Relaxed structures: Fm-3m Ag(110) on P21 Te2O5(001)

9 cells of Ag(110) on 4 of Te2O5(001), with [3-3-2] along [010]; the film is strained by −0.7% and −4.6% in the plane and +3.6% along its normal. The learned potential PET-MAD placed the film on the substrate, for up to three pairs of terminations. DFT then relaxed up to 6 Å on each side of the interface, with the rest of the substrate held and the rest of the film rigid, and the same atoms of each slab alone.

The interface (Ag72O120Te48), relaxed in r2SCAN+rVV10:
240
Lattice="-9.3615 0 0 -4.6808 -10.7413 0 0 0 50.4" pbc="T T F"
O -12.28 -9.901 7.592
O -7.599 -9.901 7.592
O -7.599 -4.53 7.592
O -2.918 -4.53 7.592
Te -9.09 -9.444 8.478
Te -4.409 -9.444 8.478
Te -9.09 -4.074 8.478
Te -4.409 -4.074 8.478
O -8.411 -8.06 9.705
O -3.73 -8.06 9.705
O -8.411 -2.689 9.705
O -3.73 -2.689 9.705
O -8.939 -5.444 9.859
O -4.258 -5.444 9.859
O -8.939 -0.074 9.859
O -4.258 -0.074 9.859
O -11.043 -9.504 10.677
O -6.363 -9.504 10.677
O -10.973 -6.833 10.714
O -6.292 -6.833 10.714
O -11.043 -4.134 10.677
O -6.363 -4.134 10.677
O -6.292 -1.463 10.714
O -1.611 -1.463 10.714
Te -12.213 -8.118 11.389
Te -7.532 -8.118 11.389
Te -7.532 -2.747 11.389
Te -2.852 -2.747 11.389
Te -9.89 -5.458 11.537
Te -5.209 -5.458 11.537
Te -5.209 -0.087 11.537
Te -0.529 -0.087 11.537
O -13.367 -9.445 12.234
O -8.686 -9.445 12.234
O -8.628 -6.758 12.209
O -3.947 -6.758 12.209
O -8.686 -4.075 12.234
O -4.005 -4.075 12.234
O -8.628 -1.387 12.209
O -3.948 -1.387 12.209
O -11.248 -8.2 13.049
O -6.567 -8.2 13.049
O -6.567 -2.83 13.049
O -1.886 -2.83 13.049
O -10.717 -5.502 13.23
O -6.036 -5.502 13.23
O -6.036 -0.131 13.23
O -1.356 -0.131 13.23
Te -11.693 -9.491 14.41
Te -7.012 -9.491 14.41
Te -7.012 -4.121 14.41
Te -2.331 -4.121 14.41
O -10.05 -9.176 15.246
O -5.369 -9.176 15.246
O -10.05 -3.805 15.246
O -5.369 -3.805 15.246
O -12.39 -7.771 15.344
O -7.709 -7.771 15.344
O -7.709 -2.4 15.344
O -3.029 -2.4 15.344
Te -9.352 -7.455 16.18
Te -4.672 -7.455 16.18
Te -9.352 -2.085 16.18
Te -4.672 -2.085 16.18
O -8.377 -6.074 17.36
O -3.696 -6.074 17.36
O -8.377 -0.704 17.36
O -3.696 -0.704 17.36
O -8.923 -8.729 17.543
O -4.242 -8.729 17.543
O -8.923 -3.358 17.543
O -4.242 -3.358 17.543
O -10.978 -7.445 18.343
O -6.297 -7.445 18.343
O -6.297 -2.075 18.343
O -1.616 -2.075 18.343
O -10.992 -10.124 18.381
O -6.311 -10.124 18.381
O -10.992 -4.754 18.381
O -6.311 -4.754 18.381
Te -7.526 -6.081 19.012
Te -2.845 -6.081 19.012
Te -7.526 -0.71 19.012
Te -2.845 -0.71 19.012
Te -9.866 -8.797 19.205
Te -5.186 -8.797 19.205
Te -9.866 -3.427 19.205
Te -5.186 -3.427 19.205
O -13.332 -10.124 19.836
O -8.651 -10.124 19.836
O -8.651 -4.754 19.836
O -3.97 -4.754 19.836
O -8.637 -7.433 19.874
O -3.957 -7.433 19.874
O -8.637 -2.063 19.874
O -3.957 -2.063 19.874
O -11.264 -6.15 20.675
O -6.583 -6.15 20.675
O -6.583 -0.779 20.675
O -1.902 -0.779 20.675
O -10.717 -8.804 20.858
O -6.036 -8.804 20.858
O -10.717 -3.433 20.858
O -6.036 -3.433 20.858
Te -11.693 -7.423 22.037
Te -7.012 -7.423 22.037
Te -7.012 -2.052 22.037
Te -2.331 -2.052 22.037
O -10.05 -7.108 22.873
O -5.369 -7.108 22.873
O -10.05 -1.737 22.873
O -5.369 -1.737 22.873
O -7.709 -5.702 22.971
O -3.029 -5.702 22.971
O -7.709 -0.332 22.971
O -3.029 -0.332 22.971
Te -9.352 -5.387 23.807
Te -4.672 -5.387 23.807
Te -9.352 -0.016 23.807
Te -4.672 -0.016 23.807
O -13.109 -9.379 25.016
O -8.409 -9.411 25.043
O -3.727 -4.016 25.016
O -8.436 -4.042 25.063
O -8.922 -6.676 25.168
O -4.252 -6.671 25.169
O -8.931 -1.283 25.19
O -4.256 -1.325 25.151
O -11.003 -8.1 26.011
O -11.022 -5.412 26.035
O -6.368 -0.069 25.988
O -6.313 -8.135 26.102
O -6.362 -5.443 26.061
O -6.331 -2.785 26.054
O -1.623 -2.708 26.093
O -1.665 -0.049 26.119
Te -12.233 -9.418 26.673
Te -7.578 -9.421 26.73
Te -7.576 -4.08 26.734
Te -2.87 -4.024 26.686
Te -9.885 -6.767 26.826
Te -5.185 -6.773 26.848
Te -5.227 -1.418 26.799
Te -9.84 -1.375 26.897
O -8.683 -8.057 27.531
O -3.953 -8.066 27.525
O -4.005 -5.383 27.548
O -3.988 -2.682 27.518
O -4.082 -0.03 27.507
O -8.712 -5.411 27.59
O -8.632 -2.702 27.553
O -8.641 -0.001 27.587
O -11.22 -9.407 28.354
O -1.962 -4.068 28.433
O -6.816 -9.547 28.54
O -10.781 -6.813 28.537
O -6.621 -4.139 28.468
O -6.101 -1.435 28.548
O -6.06 -6.874 28.578
O -1.244 -1.406 28.666
Te -11.711 -5.523 29.611
Te -2.595 -0.352 29.603
Te -11.302 -10.735 29.708
Te -6.88 -5.569 29.728
O -9.64 -10.28 30.369
O -5.374 -5.21 30.731
O -10.324 -5.102 30.747
O -6.271 -10.41 31.008
Ag -7.029 -8.544 32.358
Ag -4.471 -7.264 32.373
Ag -8.626 -4.874 32.407
Ag -6.016 -3.686 32.377
Ag -0.82 -1.342 32.419
Ag -9.678 -9.645 32.529
Ag -3.411 -2.536 32.46
Ag -7.605 -0.137 32.512
Ag -11.223 -6.166 32.604
Ag -6.565 -6.13 33.846
Ag -8.101 -2.537 33.841
Ag -4.978 -9.648 33.916
Ag -11.782 -8.486 33.909
Ag -9.086 -7.321 33.899
Ag -3.953 -4.902 33.923
Ag -10.7 -3.683 33.919
Ag -5.507 -1.371 33.883
Ag -2.909 -0.153 33.94
Ag -9.68 -9.695 35.392
Ag -7.055 -8.504 35.391
Ag -4.478 -7.27 35.389
Ag -11.208 -6.104 35.423
Ag -8.627 -4.919 35.372
Ag -6.04 -3.741 35.377
Ag -3.429 -2.528 35.411
Ag -0.805 -1.32 35.389
Ag -7.58 -0.149 35.409
Ag -4.977 -9.683 36.878
Ag -11.752 -8.491 36.882
Ag -9.138 -7.31 36.888
Ag -6.554 -6.105 36.875
Ag -3.947 -4.911 36.889
Ag -10.699 -3.716 36.883
Ag -8.102 -2.537 36.872
Ag -5.509 -1.343 36.879
Ag -2.903 -0.138 36.886
Ag -9.665 -9.688 38.368
Ag -7.065 -8.495 38.368
Ag -4.464 -7.302 38.368
Ag -11.225 -6.108 38.368
Ag -8.625 -4.915 38.368
Ag -6.025 -3.721 38.368
Ag -3.424 -2.528 38.368
Ag -0.824 -1.334 38.368
Ag -7.585 -0.141 38.368
Ag -4.982 -9.686 39.853
Ag -11.743 -8.492 39.853
Ag -9.142 -7.299 39.853
Ag -6.542 -6.105 39.853
Ag -3.942 -4.912 39.853
Ag -10.703 -3.718 39.853
Ag -8.102 -2.525 39.853
Ag -5.502 -1.331 39.853
Ag -2.901 -0.138 39.853
Ag -9.666 -9.686 41.383
Ag -7.065 -8.493 41.383
Ag -4.465 -7.299 41.383
Ag -11.226 -6.106 41.383
Ag -8.626 -4.912 41.383
Ag -6.025 -3.719 41.383
Ag -3.425 -2.526 41.383
Ag -0.824 -1.332 41.383
Ag -7.585 -0.138 41.383
Ag -4.987 -9.686 42.798
Ag -11.748 -8.492 42.798
Ag -9.147 -7.299 42.798
Ag -6.547 -6.106 42.798
Ag -3.946 -4.912 42.798
Ag -10.707 -3.719 42.798
Ag -8.107 -2.525 42.798
Ag -5.507 -1.332 42.798
Ag -2.906 -0.138 42.798

The strained slab of Fm-3m Ag(110) alone (Ag72), relaxed in r2SCAN+rVV10:
72
Lattice="-9.3615 0 0 -4.6808 -10.7413 0 0 0 24" pbc="T T F"
Ag -9.667 -9.689 6.82
Ag -7.065 -8.501 6.821
Ag -4.463 -7.305 6.821
Ag -11.224 -6.113 6.818
Ag -8.623 -4.924 6.819
Ag -6.021 -3.734 6.818
Ag -3.421 -2.535 6.817
Ag -0.824 -1.333 6.82
Ag -7.585 -0.139 6.819
Ag -4.982 -9.691 8.241
Ag -11.744 -8.498 8.241
Ag -9.143 -7.307 8.24
Ag -6.543 -6.115 8.239
Ag -3.939 -4.92 8.24
Ag -10.702 -3.726 8.235
Ag -8.101 -2.533 8.229
Ag -5.503 -1.341 8.229
Ag -2.905 -0.146 8.236
Ag -9.662 -9.697 9.77
Ag -7.062 -8.502 9.772
Ag -4.461 -7.306 9.773
Ag -11.221 -6.114 9.77
Ag -8.621 -4.919 9.77
Ag -6.022 -3.725 9.768
Ag -3.421 -2.533 9.768
Ag -0.819 -1.341 9.768
Ag -7.579 -0.15 9.767
Ag -4.98 -9.697 11.253
Ag -11.743 -8.504 11.253
Ag -9.143 -7.309 11.254
Ag -6.543 -6.114 11.255
Ag -3.942 -4.921 11.254
Ag -10.703 -3.728 11.253
Ag -8.102 -2.535 11.254
Ag -5.501 -1.342 11.253
Ag -2.9 -0.149 11.253
Ag -9.663 -9.697 12.752
Ag -7.063 -8.504 12.752
Ag -4.463 -7.31 12.752
Ag -11.224 -6.117 12.752
Ag -8.623 -4.923 12.752
Ag -6.023 -3.73 12.752
Ag -3.422 -2.536 12.752
Ag -0.822 -1.343 12.752
Ag -7.583 -0.149 12.752
Ag -4.98 -9.694 14.238
Ag -11.741 -8.501 14.238
Ag -9.141 -7.307 14.238
Ag -6.54 -6.114 14.238
Ag -3.94 -4.92 14.238
Ag -10.701 -3.727 14.238
Ag -8.101 -2.534 14.238
Ag -5.5 -1.34 14.238
Ag -2.9 -0.147 14.238
Ag -9.664 -9.695 15.768
Ag -7.064 -8.502 15.768
Ag -4.463 -7.308 15.768
Ag -11.224 -6.115 15.768
Ag -8.624 -4.921 15.768
Ag -6.023 -3.728 15.768
Ag -3.423 -2.534 15.768
Ag -0.823 -1.341 15.768
Ag -7.584 -0.147 15.768
Ag -4.985 -9.695 17.183
Ag -11.746 -8.501 17.183
Ag -9.146 -7.308 17.183
Ag -6.545 -6.114 17.183
Ag -3.945 -4.921 17.183
Ag -10.706 -3.727 17.183
Ag -8.105 -2.534 17.183
Ag -5.505 -1.34 17.183
Ag -2.905 -0.147 17.183
